Relaxed structures from a DFT study of the gas-phase abstraction RhF6 + CH3 → RhF5 + CH3F

They can include metastable forms and fragments. Learned potentials proposed many of the starting structures.

A free molecule (5 F and 1 Rh atoms, triplet), relaxed in ωB97X-D3(BJ):
6
pbc="F F F"
Rh -0.16 -0.027 -0.07
F 1.461 0.247 0.642
F -0.954 1.039 1.212
F -0.668 -1.495 0.846
F -0.233 1.342 -1.241
F 0.553 -1.106 -1.389

A free molecule (5 F and 1 Rh atoms, singlet), relaxed in ωB97X-D3(BJ):
6
pbc="F F F"
Rh -0.159 -0.024 -0.064
F 1.484 0.224 0.599
F -0.901 1.024 1.261
F -0.659 -1.507 0.84
F -0.267 1.367 -1.212
F 0.501 -1.084 -1.423

The products' complex (1 C, 6 F, 3 H and 1 Rh atoms, triplet), relaxed in ωB97X-D3(BJ):
11
pbc="F F F"
Rh -0.285 1.11 0.522
F 0.071 2.766 1.133
F -2.054 1.571 0.253
F -0.708 -0.834 -0.216
F -0.688 0.414 2.14
F 0.086 1.487 -1.216
F 1.49 0.589 0.758
C 0.355 -1.645 -0.756
H -0.147 -2.525 -1.174
H 1.023 -1.89 0.077
H 0.857 -1.043 -1.522
